Relaxed structures: I4/mmm In(110) on Pm-3n Cr3Si(110)

8 cells of In(110) on 3 of Cr3Si(110), with [1-11] along [1-10]; the film is strained by +0.9% and −5.0% in the plane and +4.6% along its normal. The learned potential PET-MAD placed the film on the substrate, for up to three pairs of terminations. DFT then relaxed up to 6 Å on each side of the interface, with the rest of the substrate held and the rest of the film rigid, and the same atoms of each slab alone.

The interface (Cr72In40Si24), relaxed in r2SCAN+rVV10:
136
Lattice="0 6.3158 0 -13.3977 0 0 0 0 38.4" pbc="T T F"
Si -11.161 3.178 7.633
Si -6.696 3.178 7.633
Si -2.229 3.178 7.633
Si -13.394 6.297 7.632
Si -8.928 6.297 7.632
Si -4.462 6.297 7.632
Cr -13.394 3.904 8.313
Cr -8.928 3.904 8.313
Cr -4.463 3.904 8.313
Cr -11.162 5.572 8.314
Cr -6.696 5.572 8.314
Cr -2.23 5.572 8.314
Cr -12.282 1.581 9.144
Cr -10.046 1.579 9.145
Cr -7.816 1.581 9.144
Cr -5.58 1.579 9.145
Cr -3.35 1.581 9.144
Cr -1.114 1.579 9.145
Cr -11.165 4.001 9.903
Cr -6.699 4.001 9.903
Cr -2.233 4.001 9.903
Cr -8.932 5.474 9.902
Cr -4.466 5.474 9.902
Cr 0 5.474 9.902
Si -8.931 3.162 10.7
Si -4.465 3.162 10.7
Si 0.001 3.162 10.7
Si -11.165 6.313 10.7
Si -6.699 6.313 10.7
Si -2.233 6.313 10.7
Cr -8.933 0.798 11.48
Cr -4.467 0.798 11.48
Cr -0.001 0.798 11.48
Cr -11.165 2.359 11.479
Cr -6.699 2.359 11.479
Cr -2.233 2.359 11.479
Cr -12.283 4.736 12.277
Cr -10.047 4.737 12.277
Cr -7.817 4.736 12.277
Cr -5.582 4.737 12.277
Cr -3.351 4.736 12.277
Cr -1.116 4.737 12.277
Cr -11.165 0.79 13.054
Cr -6.699 0.79 13.054
Cr -2.233 0.79 13.054
Cr -8.932 2.368 13.054
Cr -4.466 2.368 13.054
Cr 0 2.368 13.054
Si -8.932 0 13.843
Si -4.466 0 13.843
Si 0 0 13.843
Si -11.165 3.158 13.843
Si -6.699 3.158 13.843
Si -2.233 3.158 13.843
Cr -8.932 3.965 14.637
Cr -4.467 3.963 14.643
Cr 0.001 3.963 14.643
Cr -11.166 5.511 14.643
Cr -6.698 5.511 14.643
Cr -2.234 5.508 14.637
Cr -12.282 1.579 15.43
Cr -10.048 1.579 15.424
Cr -7.817 1.579 15.424
Cr -5.583 1.578 15.431
Cr -3.35 1.579 15.424
Cr -1.117 1.58 15.424
Cr -11.179 3.923 16.227
Cr -6.687 3.924 16.228
Cr -2.234 3.945 16.216
Cr -8.933 5.529 16.216
Cr -4.48 5.55 16.226
Cr -13.386 5.55 16.227
Si -11.165 0.026 16.979
Si -6.702 0.028 16.98
Si -2.233 0.019 16.967
Si -8.934 3.141 16.967
Si -4.466 3.131 16.98
Si -0.003 3.131 16.98
Cr -13.387 0.842 17.921
Cr -8.935 0.839 17.886
Cr -4.48 0.841 17.919
Cr -11.179 2.317 17.917
Cr -6.691 2.319 17.919
Cr -2.234 2.32 17.887
Cr -12.282 4.737 18.467
Cr -10.072 4.731 18.467
Cr -7.794 4.731 18.463
Cr -5.58 4.737 18.47
Cr -3.375 4.747 18.46
Cr -1.096 4.744 18.466
Cr -2.238 0.616 19.304
Cr -8.927 2.54 19.304
Cr -10.84 0.561 19.362
Cr -7.028 0.558 19.367
Cr -4.139 2.585 19.364
Cr -0.325 2.597 19.364
In -13.179 0.029 20.607
In -4.703 0.038 20.607
In -11.384 3.123 20.6
In -6.463 3.121 20.609
In -2.271 4.578 20.996
In -8.91 4.891 21
In -8.946 1.413 21.689
In -2.231 1.741 21.689
In -0.099 3.351 22.941
In -11.065 6.122 22.978
In -6.761 6.287 23.025
In -4.411 3.162 23.055
In -7.375 3.276 23.644
In -3.811 6.178 23.64
In -0.599 0.044 23.693
In -10.591 3.098 23.697
In -12.307 1.567 25.965
In -8.958 1.567 25.965
In -5.609 1.567 25.965
In -2.259 1.567 25.965
In -12.307 4.725 25.965
In -8.958 4.725 25.965
In -5.609 4.725 25.965
In -2.259 4.725 25.965
In -10.633 3.137 28.369
In -7.284 3.137 28.369
In -3.934 3.137 28.369
In -0.585 3.137 28.369
In -10.633 6.295 28.369
In -7.284 6.295 28.369
In -3.934 6.295 28.369
In -0.585 6.295 28.369
In -12.308 1.563 30.786
In -8.959 1.563 30.786
In -5.609 1.563 30.786
In -2.26 1.563 30.786
In -12.308 4.721 30.786
In -8.959 4.721 30.786
In -5.609 4.721 30.786
In -2.26 4.721 30.786

The strained slab of I4/mmm In(110) alone (In40), relaxed in r2SCAN+rVV10:
40
Lattice="0 6.3158 0 -13.3977 0 0 0 0 23.04" pbc="T T F"
In -12.366 1.426 6.67
In -9.011 1.417 6.674
In -5.666 1.415 6.668
In -2.321 1.433 6.675
In -12.356 4.584 6.672
In -9.011 4.574 6.674
In -5.66 4.573 6.679
In -2.301 4.592 6.674
In -10.683 3.014 9.079
In -7.331 3.01 9.08
In -3.982 3.027 9.078
In -0.631 3.028 9.08
In -10.684 6.174 9.078
In -7.334 6.169 9.079
In -3.986 6.185 9.081
In -0.633 6.187 9.081
In -12.352 1.575 11.527
In -9.003 1.575 11.527
In -5.654 1.575 11.527
In -2.304 1.575 11.527
In -12.352 4.733 11.527
In -9.003 4.733 11.527
In -5.654 4.733 11.527
In -2.304 4.733 11.527
In -10.678 3.146 13.932
In -7.329 3.146 13.932
In -3.979 3.146 13.932
In -0.63 3.146 13.932
In -10.678 6.304 13.932
In -7.329 6.304 13.932
In -3.979 6.304 13.932
In -0.63 6.304 13.932
In -12.353 1.572 16.349
In -9.004 1.572 16.349
In -5.654 1.572 16.349
In -2.305 1.572 16.349
In -12.353 4.729 16.349
In -9.004 4.729 16.349
In -5.654 4.729 16.349
In -2.305 4.729 16.349

The interface (Cr72In40Si24), relaxed in r2SCAN+rVV10:
136
Lattice="0 6.3158 0 -13.3977 0 0 0 0 38.4" pbc="T T F"
Si -13.393 0.022 7.283
Si -8.927 0.022 7.283
Si -4.461 0.022 7.283
Cr -11.16 5.737 8.074
Cr -6.694 5.737 8.074
Cr -2.228 5.737 8.074
Cr -8.937 3.993 8.155
Cr -4.471 3.993 8.155
Cr -0.005 3.993 8.155
Cr -12.331 1.567 8.911
Cr -9.997 1.568 8.908
Cr -7.865 1.567 8.911
Cr -5.531 1.568 8.908
Cr -3.399 1.567 8.911
Cr -1.065 1.568 8.908
Cr -11.165 3.98 9.469
Cr -6.699 3.98 9.469
Cr -2.233 3.98 9.469
Cr -8.933 5.469 9.581
Cr -4.467 5.469 9.581
Cr -0.001 5.469 9.581
Si -8.931 3.174 10.447
Si -4.466 3.174 10.447
Si 0 3.174 10.447
Si -11.164 6.306 10.438
Si -6.698 6.306 10.438
Si -2.232 6.306 10.438
Cr -8.931 0.812 11.227
Cr -4.466 0.812 11.227
Cr 0 0.812 11.227
Cr -11.165 2.378 11.173
Cr -6.699 2.378 11.173
Cr -2.233 2.378 11.173
Cr -12.276 4.737 11.984
Cr -10.054 4.738 11.984
Cr -7.811 4.737 11.984
Cr -5.588 4.738 11.984
Cr -3.345 4.737 11.984
Cr -1.122 4.738 11.984
Cr -11.165 0.79 12.767
Cr -6.699 0.79 12.767
Cr -2.233 0.79 12.767
Cr -8.932 2.368 12.767
Cr -4.466 2.368 12.767
Cr 0 2.368 12.767
Si -8.932 0 13.556
Si -4.466 0 13.556
Si 0 0 13.556
Si -11.165 3.158 13.556
Si -6.699 3.158 13.556
Si -2.233 3.158 13.556
Cr -8.929 3.97 14.371
Cr -4.466 3.969 14.373
Cr -0.001 3.971 14.368
Cr -11.163 5.516 14.355
Cr -6.697 5.516 14.362
Cr -2.235 5.515 14.365
Cr -12.288 1.578 15.138
Cr -10.041 1.577 15.141
Cr -7.818 1.574 15.145
Cr -5.578 1.574 15.149
Cr -1.114 1.576 15.144
Cr -3.352 1.575 15.154
Cr -11.164 3.945 15.91
Cr -6.696 3.939 15.914
Cr -2.233 3.943 15.921
Cr -8.928 5.53 15.939
Cr -4.465 5.53 15.943
Cr -0.003 5.535 15.935
Si -11.162 0.023 16.697
Si -6.701 0.008 16.714
Si -2.238 0.014 16.729
Si -8.934 3.116 16.725
Si -4.459 3.122 16.724
Si 0.001 3.135 16.709
Cr -11.164 2.308 17.53
Cr -6.699 2.311 17.532
Cr -2.225 2.31 17.547
Cr -13.395 0.826 17.611
Cr -8.929 0.809 17.675
Cr -4.472 0.818 17.651
Cr -12.268 4.74 18.191
Cr -10.064 4.728 18.195
Cr -7.801 4.705 18.211
Cr -5.598 4.701 18.203
Cr -3.324 4.706 18.229
Cr -1.124 4.736 18.225
Cr -11.085 0.726 19.053
Cr -6.753 0.752 19.051
Cr -2.268 0.75 19.095
Cr -13.381 2.544 19.096
Cr -8.941 2.526 19.147
Cr -4.441 2.494 19.124
Si -11.189 3.225 19.75
Si -6.691 3.209 19.801
Si -2.169 3.151 19.813
In -4.608 6.132 20.283
In -13.313 6.286 20.27
In -8.917 5.973 20.389
In -2.236 5.26 21.573
In -6.76 1.3 21.816
In -13.11 2.744 21.823
In -9.824 2.339 21.889
In -3.307 1.984 22.017
In -5.331 4.103 22.424
In -11.282 6.141 22.394
In -8.221 4.488 23.047
In -0.862 0.621 23.77
In -4.912 0.447 24.146
In -11.532 3.783 24.14
In -1.724 3.777 24.119
In -8.46 0.852 24.244
In -13.353 2.193 26.361
In -10.004 2.193 26.361
In -6.654 2.193 26.361
In -3.305 2.193 26.361
In -13.353 5.351 26.361
In -10.004 5.351 26.361
In -6.654 5.351 26.361
In -3.305 5.351 26.361
In -11.679 0.606 28.766
In -8.329 0.606 28.766
In -4.98 0.606 28.766
In -1.63 0.606 28.766
In -11.679 3.764 28.766
In -8.329 3.764 28.766
In -4.98 3.764 28.766
In -1.63 3.764 28.766
In -13.354 2.19 31.183
In -10.004 2.19 31.183
In -6.655 2.19 31.183
In -3.305 2.19 31.183
In -13.354 5.347 31.183
In -10.004 5.347 31.183
In -6.655 5.347 31.183
In -3.305 5.347 31.183
